Relaxed structures from a DFT study of a vacancy of S beside a vacancy of S in the same plane in free-standing monolayer 1T-HfS2

They can include metastable forms and reference structures, such as a clean host or a free molecule. Learned potentials proposed many of the starting structures, and made any amorphous part.

A slab (Hf36S70, charge +1, net moment 1 μB), relaxed in r2SCAN+rVV10:
106
Lattice="21.7999 0 0 -10.8999 18.8793 0 0 0 19" pbc="T T F"
S 17.885 4.27 7.757
S 19.976 0.968 7.939
S 10.899 16.567 8.021
S 16.297 1.029 8.14
S 3.807 4.304 8.131
S -1.779 7.307 8.116
S 16.2 7.416 8.071
S 1.767 1.126 8.192
S 5.476 1.078 8.235
S 14.43 4.221 8.18
S 1.933 7.393 8.163
S -3.652 10.498 8.196
S 0.041 10.493 8.222
S 14.494 10.489 8.246
S -5.462 13.626 8.246
S -1.809 13.639 8.241
S 7.248 16.727 8.186
S -7.261 16.766 8.202
S -3.626 16.788 8.244
S 3.623 16.764 8.246
S 9.085 1.067 8.294
S 12.686 1.055 8.255
S -0.005 4.116 8.29
S 7.302 4.231 8.317
S 10.875 4.219 8.294
S 5.498 7.373 8.335
S 9.079 7.357 8.344
S 12.662 7.362 8.285
S 3.665 10.492 8.313
S 7.275 10.483 8.334
S 10.879 10.479 8.325
S 1.831 13.631 8.285
S 5.457 13.614 8.296
S 9.073 13.583 8.283
S 12.704 13.588 8.251
S -0.001 16.782 8.273
Hf 19.622 3.179 8.91
Hf 10.893 18.581 9.235
Hf 17.996 6.397 9.296
Hf 2.115 3.293 9.41
Hf 0.166 6.405 9.429
Hf 16.21 3.147 9.526
Hf 7.241 18.847 9.517
Hf -1.822 9.448 9.576
Hf -7.26 18.869 9.603
Hf 3.608 18.865 9.649
Hf 5.566 3.133 9.731
Hf 12.666 3.142 9.704
Hf 14.463 6.303 9.668
Hf 1.839 9.51 9.717
Hf 16.317 9.486 9.66
Hf -3.627 12.591 9.658
Hf -0.011 12.595 9.687
Hf 3.636 12.608 9.742
Hf 14.535 12.573 9.696
Hf 9.032 15.649 9.672
Hf -9.036 15.656 9.666
Hf -5.437 15.73 9.659
Hf -1.817 15.73 9.705
Hf 1.802 15.731 9.715
Hf 5.43 15.726 9.691
Hf -3.626 18.864 9.693
Hf -0.01 18.867 9.716
Hf 9.107 3.145 9.756
Hf 7.308 6.311 9.805
Hf 10.889 6.306 9.78
Hf 3.745 6.376 9.772
Hf 9.092 9.444 9.808
Hf 12.699 9.443 9.752
Hf 5.48 9.472 9.797
Hf 7.26 12.566 9.771
Hf 10.898 12.565 9.755
S 18.359 2.274 10.771
S 16.464 5.248 10.912
S -3.62 8.25 10.947
S -9.211 17.889 10.932
S 9.168 17.94 10.901
S 3.553 2.131 11.029
S 1.752 5.199 10.983
S -0.037 8.277 11.025
S 14.595 2.117 11.084
S 14.568 8.37 11.119
S -5.432 11.516 11.122
S -1.829 11.471 11.079
S -7.271 14.697 11.13
S -3.65 14.67 11.116
S -0.01 14.669 11.149
S 10.895 14.724 11.112
S -5.511 17.844 11.09
S 1.839 17.841 11.135
S 5.518 17.9 11.063
S 7.261 2.072 11.191
S 10.916 2.082 11.177
S 5.44 5.227 11.198
S 9.096 5.228 11.222
S 12.758 5.233 11.164
S 3.605 8.397 11.204
S 7.266 8.398 11.243
S 10.92 8.392 11.231
S 1.789 11.531 11.17
S 12.735 11.547 11.171
S 5.436 11.563 11.213
S 9.088 11.561 11.222
S 3.639 14.709 11.162
S 7.274 14.733 11.167
S -1.833 17.821 11.153

A slab (Hf36S70, charge +1, net moment 1 μB), relaxed in r2SCAN+rVV10:
106
Lattice="21.7999 0 0 -10.8999 18.8793 0 0 0 19" pbc="T T F"
S 17.889 4.271 7.786
S 20.018 1.045 8.034
S -1.811 7.419 8.032
S 10.897 16.571 8.022
S 1.786 1.083 8.143
S 0.055 4.101 8.088
S 3.812 4.297 8.079
S 16.255 7.393 8.105
S 16.317 1.041 8.159
S 5.483 1.07 8.228
S 14.451 4.218 8.196
S 1.846 7.345 8.161
S -3.663 10.517 8.191
S 0.03 10.511 8.2
S 14.495 10.488 8.238
S -5.462 13.63 8.244
S -1.809 13.648 8.247
S 12.703 13.589 8.25
S -7.26 16.757 8.199
S -3.621 16.787 8.244
S 3.63 16.776 8.25
S 7.257 16.753 8.197
S 9.093 1.068 8.294
S 12.7 1.06 8.27
S 7.299 4.223 8.306
S 10.883 4.214 8.296
S 9.074 7.347 8.339
S 5.475 7.36 8.304
S 12.672 7.354 8.281
S 3.646 10.482 8.289
S 7.265 10.477 8.315
S 10.876 10.474 8.312
S 1.827 13.641 8.278
S 5.452 13.622 8.292
S 9.069 13.587 8.272
S 0.006 16.788 8.28
Hf 19.679 3.35 8.991
Hf 10.896 18.596 9.231
Hf 2.082 3.292 9.312
Hf -0.026 6.291 9.41
Hf -3.68 6.376 9.352
Hf 18.193 0.022 9.529
Hf 16.248 3.158 9.556
Hf -1.824 9.451 9.559
Hf 16.33 9.466 9.641
Hf -7.265 18.872 9.59
Hf 5.545 3.134 9.716
Hf 12.688 3.151 9.714
Hf 14.515 6.308 9.658
Hf 3.664 6.371 9.702
Hf 1.793 9.45 9.664
Hf 12.705 9.437 9.735
Hf -3.627 12.59 9.663
Hf -0.009 12.591 9.689
Hf 3.623 12.593 9.723
Hf 7.251 12.566 9.747
Hf 10.896 12.564 9.741
Hf 14.538 12.567 9.691
Hf -9.038 15.66 9.665
Hf -5.437 15.73 9.659
Hf -1.811 15.731 9.707
Hf 1.814 15.734 9.719
Hf 5.441 15.746 9.687
Hf 9.032 15.661 9.665
Hf -3.624 18.865 9.688
Hf 0.005 18.873 9.719
Hf 3.637 18.877 9.661
Hf 9.107 3.149 9.751
Hf 7.281 6.305 9.787
Hf 10.899 6.305 9.771
Hf 9.083 9.437 9.785
Hf 5.454 9.46 9.758
S 18.371 2.306 10.794
S 1.691 5.147 10.928
S 16.481 5.261 10.937
S -9.2 17.886 10.929
S 9.185 17.929 10.918
S 3.526 2.141 10.976
S -0.065 8.249 10.989
S -3.605 8.28 10.964
S 14.6 2.125 11.096
S 5.396 5.232 11.146
S 14.572 8.378 11.111
S -5.434 11.515 11.108
S -1.827 11.485 11.077
S 1.786 11.502 11.13
S -7.271 14.695 11.125
S -3.649 14.679 11.115
S -0.003 14.674 11.148
S 3.647 14.701 11.148
S 10.895 14.719 11.103
S -5.509 17.849 11.084
S -1.83 17.829 11.145
S 1.848 17.846 11.138
S 5.535 17.905 11.061
S 7.25 2.081 11.177
S 10.917 2.092 11.174
S 9.084 5.238 11.206
S 12.766 5.247 11.15
S 3.575 8.374 11.158
S 7.245 8.397 11.214
S 10.914 8.396 11.213
S 5.428 11.548 11.187
S 12.73 11.544 11.159
S 9.078 11.556 11.195
S 7.275 14.724 11.154

A slab (Hf36S70, charge +2), relaxed in HSE06:
106
Lattice="21.8967 0 0 -10.9484 18.9631 0 0 0 19" pbc="T T F"
S 17.943 4.303 7.785
S 20.122 1.057 8.025
S -1.824 7.471 8.031
S 10.952 16.624 8.024
S 1.8 1.086 8.137
S 0.061 4.113 8.075
S 3.843 4.319 8.079
S 16.33 7.429 8.119
S 5.511 1.077 8.24
S 16.389 1.054 8.16
S 14.513 4.242 8.211
S 1.846 7.371 8.16
S -3.68 10.567 8.21
S 0.022 10.563 8.213
S -7.291 16.826 8.211
S 7.297 16.826 8.194
S 9.134 1.075 8.308
S 12.757 1.07 8.283
S 7.333 4.241 8.319
S 10.933 4.236 8.324
S 5.5 7.39 8.307
S 12.73 7.389 8.303
S 3.661 10.527 8.287
S 7.302 10.521 8.329
S 10.928 10.519 8.332
S 14.561 10.534 8.269
S 9.114 13.645 8.278
S 12.764 13.646 8.269
S -5.486 13.689 8.265
S -1.819 13.709 8.267
S 1.831 13.703 8.284
S 5.477 13.683 8.292
S -3.635 16.86 8.265
S 0.005 16.864 8.293
S 3.643 16.853 8.257
S 9.117 7.379 8.358
Hf 19.759 3.387 8.964
Hf 10.947 18.668 9.202
Hf 2.096 3.31 9.289
Hf -0.051 6.303 9.403
Hf -3.683 6.4 9.361
Hf 18.277 0.029 9.507
Hf 16.326 3.18 9.559
Hf -1.83 9.49 9.571
Hf -7.295 18.955 9.585
Hf 5.571 3.15 9.723
Hf 12.749 3.165 9.727
Hf 14.587 6.34 9.673
Hf 3.67 6.402 9.692
Hf -5.484 9.502 9.652
Hf 1.792 9.485 9.651
Hf -3.64 12.645 9.682
Hf -0.007 12.645 9.7
Hf 3.635 12.648 9.717
Hf 7.279 12.622 9.743
Hf 14.609 12.619 9.71
Hf -9.073 15.725 9.672
Hf 9.072 15.728 9.663
Hf -5.455 15.8 9.671
Hf -1.816 15.8 9.72
Hf 1.823 15.804 9.723
Hf 5.463 15.819 9.677
Hf -3.638 18.946 9.696
Hf 0.007 18.956 9.728
Hf 3.656 18.96 9.661
Hf 9.151 3.163 9.763
Hf 7.311 6.334 9.798
Hf 10.949 6.333 9.788
Hf 5.472 9.502 9.751
Hf 9.124 9.479 9.796
Hf 12.767 9.479 9.754
Hf 10.946 12.618 9.754
S 18.462 2.323 10.769
S 1.703 5.163 10.907
S 16.562 5.284 10.943
S -9.25 17.972 10.913
S 9.234 18.012 10.893
S 3.535 2.157 10.963
S -3.617 8.317 10.967
S -0.062 8.276 10.981
S 5.571 17.987 11.044
S 14.669 2.132 11.088
S 5.411 5.257 11.141
S 3.589 8.413 11.138
S 14.641 8.416 11.123
S -1.83 11.537 11.086
S 1.801 11.547 11.123
S -5.458 11.563 11.121
S -3.663 14.747 11.126
S 0.003 14.74 11.148
S -7.3 14.763 11.126
S 3.67 14.766 11.139
S 7.305 14.789 11.135
S 10.942 14.791 11.103
S -5.535 17.933 11.085
S 1.864 17.926 11.138
S 7.283 2.091 11.172
S 10.967 2.104 11.182
S 9.123 5.262 11.214
S 12.825 5.272 11.159
S 7.272 8.437 11.213
S 10.961 8.435 11.215
S 5.453 11.597 11.178
S 9.114 11.609 11.195
S 12.787 11.597 11.172
S -1.835 17.911 11.15

A slab (Hf36S70, charge +1, net moment 3 μB), relaxed in HSE06:
106
Lattice="21.8967 0 0 -10.9484 18.9631 0 0 0 19" pbc="T T F"
S 20.09 0.816 7.727
S 18.05 4.349 7.728
S 16.36 1.017 7.92
S 14.481 4.267 8.007
S 16.257 7.504 7.966
S 10.978 16.648 7.965
S 7.286 16.728 8.006
S 12.715 1.053 8.075
S 10.899 4.244 8.142
S 12.723 7.409 8.148
S 5.476 13.638 8.142
S 9.129 13.635 8.147
S -0.029 16.84 8.139
S 3.62 16.806 8.074
S 5.441 1.109 8.241
S 9.086 1.068 8.171
S 7.291 4.25 8.242
S 9.119 7.392 8.216
S -3.623 10.51 8.183
S 0.031 10.479 8.241
S 3.677 10.511 8.242
S 7.312 10.522 8.216
S 10.94 10.53 8.2
S 14.571 10.553 8.171
S -5.479 13.693 8.189
S -1.823 13.675 8.18
S 1.818 13.656 8.171
S 12.775 13.663 8.17
S -7.307 16.892 8.183
S -3.667 16.868 8.18
S 3.699 4.298 8.306
S 1.922 7.376 8.306
S 5.517 7.4 8.29
S 1.72 1.292 8.382
S -1.671 7.164 8.382
Hf 19.631 2.906 8.768
Hf 17.954 6.473 9.233
Hf 10.933 18.634 9.233
Hf 16.256 3.144 9.325
Hf 7.201 18.828 9.325
Hf 3.611 18.941 9.447
Hf 12.721 3.149 9.516
Hf 14.472 6.33 9.546
Hf 9.068 15.689 9.545
Hf 5.438 15.764 9.515
Hf 7.304 0 9.623
Hf 9.157 3.156 9.63
Hf 10.924 6.327 9.63
Hf -1.831 9.488 9.64
Hf 12.752 9.492 9.64
Hf 16.369 9.564 9.615
Hf 0.003 12.647 9.623
Hf 7.291 12.618 9.629
Hf 10.947 12.619 9.64
Hf 14.594 12.64 9.625
Hf -3.643 12.651 9.608
Hf 3.663 12.673 9.63
Hf 12.817 15.715 9.614
Hf -5.463 15.804 9.608
Hf -1.826 15.802 9.607
Hf 1.808 15.797 9.564
Hf -7.297 18.955 9.639
Hf -0.014 18.952 9.564
Hf 5.615 3.174 9.73
S -0.338 4.019 9.664
Hf 7.365 6.345 9.711
Hf 5.528 9.527 9.71
Hf 9.145 9.494 9.677
Hf 1.906 9.597 9.73
Hf 2.15 3.309 9.811
Hf 3.831 6.426 9.838
Hf 0.291 6.528 9.811
S 18.352 2.168 10.621
S 16.507 5.241 10.79
S 9.142 17.996 10.79
S 14.644 2.101 10.882
S -3.704 8.292 10.922
S -9.269 17.931 10.922
S 5.492 17.953 10.881
S 10.987 2.084 11.022
S 12.805 5.23 11.015
S 14.606 8.392 11.02
S -3.653 14.748 11.049
S 0 14.756 11.035
S 3.649 14.794 11.022
S 7.283 14.796 11.014
S 10.921 14.774 11.019
S -1.819 17.907 11.035
S 1.853 17.926 10.966
S 7.35 2.075 11.125
S 9.179 5.245 11.105
S 10.972 8.419 11.091
S 7.342 8.453 11.138
S -5.463 11.587 11.069
S -1.832 11.554 11.061
S 1.823 11.649 11.125
S 5.483 11.648 11.105
S 9.128 11.614 11.09
S 12.783 11.595 11.073
S -7.295 14.76 11.068
S -5.508 17.921 11.061
S 3.694 2.096 11.201
S 5.581 5.268 11.203
S 0.013 8.472 11.201
S 3.703 8.52 11.203
S 1.995 5.366 11.273

A slab (Hf36S70, charge +1, net moment 1 μB), relaxed in HSE06:
106
Lattice="21.8967 0 0 -10.9484 18.9631 0 0 0 19" pbc="T T F"
S 17.943 4.297 7.75
S 20.074 0.974 7.945
S 10.952 16.633 8.025
S 16.368 1.034 8.143
S 3.831 4.328 8.143
S -1.778 7.34 8.135
S 16.273 7.449 8.08
S 1.776 1.139 8.215
S 14.486 4.244 8.187
S 1.949 7.428 8.177
S -3.663 10.543 8.215
S 0.045 10.537 8.241
S -7.29 16.843 8.22
S 7.283 16.8 8.192
S 5.501 1.085 8.253
S 9.125 1.072 8.31
S 12.741 1.061 8.267
S -0.005 4.133 8.33
S 10.922 4.24 8.303
S 7.338 4.252 8.332
S 5.53 7.409 8.348
S 12.72 7.396 8.297
S 3.684 10.539 8.328
S 7.31 10.53 8.341
S 10.931 10.526 8.338
S 14.561 10.535 8.259
S 9.117 13.641 8.292
S 12.764 13.647 8.265
S -5.483 13.687 8.263
S -1.815 13.699 8.261
S 1.84 13.69 8.3
S 5.484 13.674 8.308
S 3.64 16.837 8.255
S -3.641 16.863 8.261
S -0.001 16.857 8.29
S 9.122 7.391 8.355
Hf 19.691 3.202 8.894
Hf 10.944 18.654 9.236
Hf 18.077 6.42 9.303
Hf 2.137 3.315 9.429
Hf 0.18 6.438 9.444
Hf 16.272 3.164 9.521
Hf 7.272 18.931 9.511
Hf -1.828 9.486 9.59
Hf -7.289 18.956 9.617
Hf 5.597 3.154 9.745
Hf 12.717 3.161 9.713
Hf 14.525 6.332 9.675
Hf 16.388 9.524 9.668
Hf 1.857 9.553 9.732
Hf -3.643 12.645 9.672
Hf -0.008 12.649 9.7
Hf 14.601 12.627 9.707
Hf -9.075 15.722 9.673
Hf 9.073 15.713 9.676
Hf -5.461 15.8 9.673
Hf -1.825 15.801 9.718
Hf 1.812 15.8 9.724
Hf 5.456 15.794 9.695
Hf 3.621 18.95 9.653
Hf -3.642 18.953 9.707
Hf -0.01 18.954 9.726
Hf 9.147 3.163 9.767
Hf 7.344 6.341 9.816
Hf 10.935 6.336 9.789
Hf 3.773 6.408 9.783
Hf 5.511 9.514 9.807
Hf 9.134 9.485 9.816
Hf 12.753 9.483 9.761
Hf 7.296 12.618 9.778
Hf 10.947 12.619 9.764
Hf 3.657 12.662 9.751
S 18.434 2.287 10.755
S 16.535 5.267 10.912
S -9.254 17.965 10.933
S 9.209 18.021 10.894
S 3.575 2.143 11.041
S 1.774 5.231 10.994
S -3.637 8.283 10.953
S -0.031 8.315 11.036
S 14.66 2.126 11.084
S 14.634 8.405 11.123
S -1.835 11.52 11.089
S -5.456 11.564 11.128
S -3.666 14.735 11.124
S -7.304 14.761 11.14
S 10.943 14.79 11.115
S -5.535 17.925 11.101
S 1.85 17.921 11.139
S 5.547 17.983 11.059
S 7.297 2.084 11.205
S 10.965 2.091 11.183
S 5.472 5.255 11.211
S 9.139 5.252 11.23
S 12.816 5.257 11.17
S 3.627 8.437 11.217
S 10.97 8.43 11.242
S 1.803 11.585 11.179
S 5.463 11.617 11.219
S 9.13 11.614 11.228
S 12.792 11.598 11.177
S -0.007 14.735 11.158
S 3.658 14.777 11.165
S 7.307 14.8 11.172
S -1.839 17.902 11.161
S 7.301 8.438 11.25

A slab (Hf36S70, net moment 2 μB), relaxed in HSE06:
106
Lattice="21.8967 0 0 -10.9484 18.9631 0 0 0 19" pbc="T T F"
S 20.09 0.82 7.744
S 18.054 4.345 7.744
S 16.352 1.012 7.921
S 14.484 4.257 8
S 16.26 7.5 7.96
S 7.281 16.735 8
S 10.976 16.652 7.961
S 12.716 1.049 8.083
S 10.901 4.238 8.137
S 12.725 7.405 8.131
S 5.472 13.642 8.137
S 9.127 13.638 8.132
S -0.029 16.839 8.142
S 3.617 16.808 8.083
S 5.444 1.104 8.239
S 9.088 1.062 8.176
S 7.293 4.241 8.222
S 9.121 7.389 8.193
S -3.619 10.511 8.179
S 0.029 10.483 8.238
S 3.671 10.516 8.222
S 7.311 10.525 8.193
S 10.941 10.53 8.175
S 14.574 10.553 8.158
S -5.475 13.695 8.191
S -1.824 13.678 8.19
S 1.814 13.66 8.175
S 12.777 13.665 8.158
S -7.304 16.894 8.18
S -3.664 16.865 8.19
S 3.702 4.298 8.291
S 1.924 7.377 8.291
S 5.521 7.401 8.267
S 1.718 1.288 8.379
S -1.675 7.163 8.378
Hf 19.627 2.903 8.797
Hf 17.952 6.472 9.239
Hf 10.932 18.63 9.24
Hf 16.265 3.143 9.336
Hf 7.205 18.834 9.336
Hf 12.728 3.147 9.514
Hf 14.473 6.327 9.539
Hf 9.067 15.69 9.54
Hf 5.44 15.769 9.514
Hf 3.623 18.947 9.46
Hf 7.303 0 9.629
Hf 9.159 3.153 9.626
Hf 10.925 6.326 9.613
Hf -1.829 9.48 9.642
Hf 12.754 9.492 9.621
Hf 16.366 9.561 9.61
Hf -3.645 12.648 9.615
Hf 0.002 12.645 9.628
Hf 7.293 12.619 9.613
Hf 10.948 12.62 9.621
Hf 14.591 12.638 9.619
Hf 3.662 12.676 9.625
Hf 12.815 15.713 9.611
Hf -5.466 15.803 9.615
Hf -1.822 15.804 9.621
Hf 1.811 15.802 9.576
Hf -7.302 18.959 9.643
Hf -0.007 18.951 9.576
Hf 5.613 3.175 9.72
S -0.341 4.016 9.692
Hf 7.365 6.342 9.689
Hf 5.526 9.528 9.689
Hf 9.145 9.493 9.652
Hf 1.907 9.594 9.718
Hf 2.15 3.309 9.798
Hf 3.832 6.426 9.813
Hf 0.291 6.528 9.798
S 18.346 2.163 10.653
S 16.499 5.246 10.8
S 9.143 17.986 10.801
S 14.639 2.101 10.89
S -3.706 8.294 10.927
S -9.267 17.927 10.929
S 5.49 17.947 10.89
S 10.986 2.091 11.034
S 12.801 5.235 11.008
S 14.601 8.394 11.015
S 0.001 14.75 11.046
S 3.655 14.789 11.034
S 7.285 14.788 11.008
S 10.92 14.768 11.016
S -1.822 17.909 11.047
S 1.853 17.925 10.979
S 7.349 2.079 11.119
S 9.178 5.25 11.091
S 10.969 8.421 11.071
S 7.342 8.452 11.118
S -5.467 11.584 11.068
S -1.831 11.552 11.064
S 1.826 11.644 11.118
S 5.486 11.644 11.091
S 9.128 11.609 11.071
S 12.78 11.592 11.062
S -3.656 14.745 11.064
S -7.298 14.756 11.069
S -5.508 17.922 11.065
S 3.688 2.103 11.205
S 5.583 5.273 11.189
S 0.017 8.463 11.204
S 3.709 8.519 11.188
S 2.005 5.371 11.256

A slab (Hf36S70, net moment 4 μB), relaxed in HSE06:
106
Lattice="21.8967 0 0 -10.9484 18.9631 0 0 0 19" pbc="T T F"
S 20.087 0.809 7.733
S 18.04 4.346 7.729
S 16.358 1.017 7.942
S 14.476 4.262 8.014
S 16.252 7.51 7.964
S 10.979 16.641 7.96
S 7.279 16.727 8.019
S 12.713 1.051 8.103
S 3.619 16.806 8.103
S 5.448 1.103 8.237
S 9.09 1.066 8.194
S 10.9 4.238 8.158
S 9.119 7.392 8.224
S 12.712 7.407 8.15
S -3.629 10.515 8.199
S 0.031 10.485 8.242
S 7.311 10.522 8.224
S 10.94 10.529 8.19
S 14.573 10.556 8.175
S 5.473 13.641 8.161
S 9.125 13.628 8.152
S -5.474 13.696 8.207
S -1.824 13.679 8.199
S 1.82 13.66 8.194
S 12.778 13.661 8.177
S -0.028 16.839 8.168
S -7.301 16.883 8.198
S -3.665 16.865 8.202
S 7.298 4.246 8.252
S 3.706 4.301 8.292
S 1.928 7.381 8.297
S 5.519 7.4 8.282
S 3.679 10.516 8.254
S 1.721 1.28 8.375
S -1.677 7.173 8.376
Hf 19.62 2.9 8.768
Hf 17.953 6.478 9.234
Hf 10.939 18.626 9.235
Hf 16.249 3.15 9.348
Hf 7.21 18.825 9.347
Hf 12.724 3.156 9.538
Hf 14.481 6.339 9.549
Hf 5.447 15.765 9.54
Hf 3.614 18.942 9.469
Hf 3.645 0.003 9.642
Hf 7.296 0.003 9.644
S -0.327 4.024 9.59
Hf 10.935 6.326 9.635
Hf -1.827 9.485 9.641
Hf 12.755 9.49 9.637
Hf 16.358 9.554 9.625
Hf -3.637 12.65 9.627
Hf 0.001 12.642 9.642
Hf 7.296 12.624 9.636
Hf 10.949 12.614 9.641
Hf 14.596 12.64 9.634
Hf 9.082 15.691 9.551
Hf 12.808 15.714 9.623
Hf -5.465 15.813 9.629
Hf -1.829 15.803 9.636
Hf 1.806 15.795 9.597
Hf -0.019 18.95 9.595
Hf 5.608 3.17 9.732
Hf 9.155 3.16 9.653
Hf 7.367 6.346 9.721
Hf 5.532 9.522 9.722
Hf 9.147 9.492 9.678
Hf 1.905 9.592 9.734
Hf 3.665 12.671 9.653
Hf 2.148 3.315 9.785
Hf 3.837 6.425 9.83
Hf 0.297 6.523 9.791
S 18.353 2.173 10.632
S 16.512 5.239 10.796
S 9.145 17.998 10.8
S 14.644 2.104 10.907
S -3.699 8.291 10.928
S -9.264 17.932 10.931
S 5.496 17.951 10.905
S 10.988 2.089 11.047
S 12.806 5.235 11.029
S 14.603 8.393 11.038
S 3.653 14.792 11.047
S 7.29 14.794 11.031
S 10.922 14.768 11.031
S 1.856 17.927 10.995
S 7.346 2.081 11.139
S 9.177 5.249 11.123
S 10.976 8.42 11.095
S 7.348 8.455 11.148
S -1.828 11.549 11.081
S -5.466 11.583 11.079
S 1.825 11.643 11.139
S 5.487 11.642 11.121
S 9.131 11.614 11.095
S 12.783 11.593 11.077
S -3.653 14.746 11.073
S -7.303 14.757 11.083
S 0.003 14.752 11.063
S -5.511 17.924 11.08
S -1.822 17.91 11.067
S 3.692 2.11 11.196
S 5.581 5.264 11.204
S 0.021 8.462 11.198
S 3.703 8.518 11.206
S 1.99 5.362 11.271

A slab (Hf36S70), relaxed in HSE06:
106
Lattice="21.8967 0 0 -10.9484 18.9631 0 0 0 19" pbc="T T F"
S 17.964 4.295 7.799
S -1.818 7.465 8.049
S 10.949 16.641 8.011
S 20.129 1.068 8.069
S 0.056 4.113 8.114
S 3.83 4.315 8.067
S 16.344 7.424 8.111
S 16.395 1.045 8.167
S 1.793 1.089 8.165
S 5.508 1.07 8.229
S 14.517 4.24 8.195
S 1.834 7.369 8.168
S 14.567 10.536 8.224
S -3.672 10.567 8.204
S 0.025 10.558 8.208
S 12.766 13.647 8.243
S -7.286 16.833 8.204
S 7.291 16.836 8.199
S -3.636 16.861 8.245
S 3.648 16.853 8.248
S 9.136 1.068 8.292
S 12.76 1.062 8.271
S 7.334 4.24 8.293
S 10.935 4.23 8.274
S 5.497 7.393 8.29
S 9.115 7.377 8.318
S 12.738 7.386 8.27
S 3.655 10.529 8.283
S 7.296 10.525 8.285
S 10.928 10.523 8.295
S 9.112 13.646 8.261
S -5.479 13.692 8.25
S -1.817 13.708 8.259
S 1.832 13.702 8.282
S 5.473 13.686 8.286
S 0.007 16.862 8.285
Hf 19.755 3.394 9.025
Hf 10.948 18.658 9.242
Hf 2.104 3.313 9.32
Hf -0.051 6.306 9.443
Hf -3.685 6.408 9.387
Hf 18.275 0.025 9.538
Hf 16.314 3.176 9.556
Hf -1.832 9.492 9.578
Hf 16.398 9.507 9.634
Hf -7.293 18.955 9.598
Hf 14.601 0 9.665
Hf 5.578 3.152 9.706
Hf 9.149 3.168 9.738
Hf 12.741 3.171 9.707
Hf 14.581 6.341 9.652
Hf 3.68 6.406 9.688
Hf 1.802 9.482 9.66
Hf 5.483 9.502 9.739
Hf 12.758 9.479 9.719
Hf -3.645 12.647 9.672
Hf -0.005 12.648 9.697
Hf 3.641 12.645 9.717
Hf 7.285 12.618 9.73
Hf 10.944 12.617 9.725
Hf 14.602 12.622 9.688
Hf -9.076 15.721 9.657
Hf 9.073 15.721 9.657
Hf -5.462 15.8 9.664
Hf -1.819 15.803 9.71
Hf 1.825 15.805 9.718
Hf 5.469 15.812 9.684
Hf -3.639 18.955 9.688
Hf 0.005 18.961 9.717
Hf 7.313 6.335 9.765
Hf 10.946 6.336 9.75
Hf 9.124 9.478 9.76
S 18.437 2.314 10.804
S 1.714 5.174 10.931
S 16.54 5.286 10.945
S -9.235 17.957 10.93
S 9.225 17.995 10.916
S 3.553 2.153 10.975
S -3.624 8.326 10.987
S -0.063 8.288 11.002
S 14.66 2.136 11.102
S 5.429 5.263 11.13
S 12.818 5.276 11.137
S 14.631 8.419 11.102
S -1.834 11.543 11.086
S -5.462 11.565 11.106
S 1.802 11.551 11.127
S 12.783 11.593 11.144
S -3.665 14.747 11.119
S -7.306 14.757 11.132
S 3.666 14.764 11.141
S 10.944 14.773 11.092
S -5.53 17.929 11.086
S -1.835 17.912 11.144
S 1.857 17.926 11.136
S 5.563 17.983 11.059
S 7.286 2.097 11.178
S 10.963 2.104 11.164
S 9.125 5.266 11.185
S 3.597 8.412 11.155
S 7.28 8.434 11.191
S 10.959 8.434 11.201
S 5.455 11.597 11.169
S 9.119 11.603 11.175
S 0 14.742 11.155
S 7.31 14.783 11.153

A slab (Hf36S70, charge -1, net moment 1 μB), relaxed in r2SCAN+rVV10:
106
Lattice="21.7999 0 0 -10.8999 18.8793 0 0 0 19" pbc="T T F"
S 19.993 0.813 7.741
S 17.971 4.315 7.741
S 16.277 1.003 7.937
S 14.419 4.232 8.008
S 16.199 7.457 7.965
S 10.928 16.588 7.965
S 7.245 16.658 8.008
S 12.66 1.042 8.085
S 10.855 4.217 8.139
S 12.674 7.373 8.135
S 5.45 13.579 8.139
S 9.093 13.577 8.135
S 3.603 16.73 8.085
S -0.026 16.762 8.142
S 5.425 1.098 8.225
S 9.051 1.056 8.174
S 7.267 4.221 8.221
S 9.086 7.354 8.189
S 0.034 10.437 8.225
S -3.602 10.464 8.173
S 3.66 10.47 8.221
S 7.282 10.478 8.189
S 10.899 10.484 8.181
S 14.517 10.504 8.156
S -5.45 13.631 8.184
S -1.812 13.615 8.177
S 1.811 13.597 8.174
S 12.725 13.607 8.156
S -7.269 16.815 8.173
S -3.645 16.79 8.177
S 3.69 4.279 8.281
S 1.921 7.343 8.281
S 5.502 7.368 8.263
S 1.714 1.278 8.36
S -1.666 7.133 8.36
Hf 19.527 2.878 8.814
Hf 17.886 6.432 9.247
Hf 10.883 18.561 9.247
Hf 16.182 3.122 9.351
Hf 7.165 18.739 9.351
Hf 12.662 3.128 9.53
Hf 14.41 6.292 9.546
Hf 9.024 15.62 9.546
Hf 5.41 15.688 9.53
Hf 3.59 18.85 9.475
Hf 9.117 3.138 9.634
Hf 10.879 6.297 9.624
Hf -1.813 9.438 9.632
Hf 12.697 9.444 9.629
Hf 16.303 9.514 9.614
Hf -3.622 12.592 9.609
Hf 0.004 12.587 9.63
Hf 3.646 12.613 9.634
Hf 7.263 12.56 9.624
Hf 10.898 12.561 9.629
Hf 14.531 12.581 9.621
Hf 12.761 15.649 9.614
Hf -5.436 15.734 9.609
Hf -1.814 15.73 9.62
Hf 1.798 15.724 9.582
Hf -7.263 18.877 9.632
Hf -3.627 18.876 9.631
Hf -0.013 18.861 9.582
Hf 5.59 3.16 9.717
S -0.343 3.993 9.669
Hf 7.338 6.315 9.695
Hf 9.105 9.448 9.657
Hf 1.901 9.548 9.717
Hf 5.508 9.484 9.695
Hf 2.142 3.294 9.787
Hf 3.821 6.397 9.814
Hf 0.293 6.495 9.787
S 18.252 2.143 10.671
S 16.425 5.215 10.812
S 9.099 17.904 10.813
S 14.572 2.087 10.914
S -3.681 8.251 10.936
S -9.224 17.853 10.936
S 5.464 17.863 10.914
S 10.932 2.076 11.048
S 12.747 5.208 11.029
S 14.538 8.352 11.02
S 3.634 14.717 11.047
S 7.253 14.722 11.028
S 10.873 14.701 11.02
S 1.838 17.838 10.997
S 7.312 2.067 11.131
S 9.136 5.224 11.105
S 7.312 8.413 11.13
S 10.922 8.382 11.09
S -5.443 11.527 11.076
S -1.824 11.496 11.067
S 12.724 11.538 11.071
S 1.817 11.586 11.13
S 5.462 11.587 11.105
S 9.09 11.555 11.09
S -7.269 14.69 11.076
S -3.642 14.675 11.066
S -0.002 14.681 11.06
S -5.486 17.838 11.067
S -1.817 17.824 11.06
S 3.667 2.089 11.202
S 5.56 5.247 11.197
S 0.013 8.419 11.202
S 3.694 8.479 11.197
S 1.996 5.344 11.259
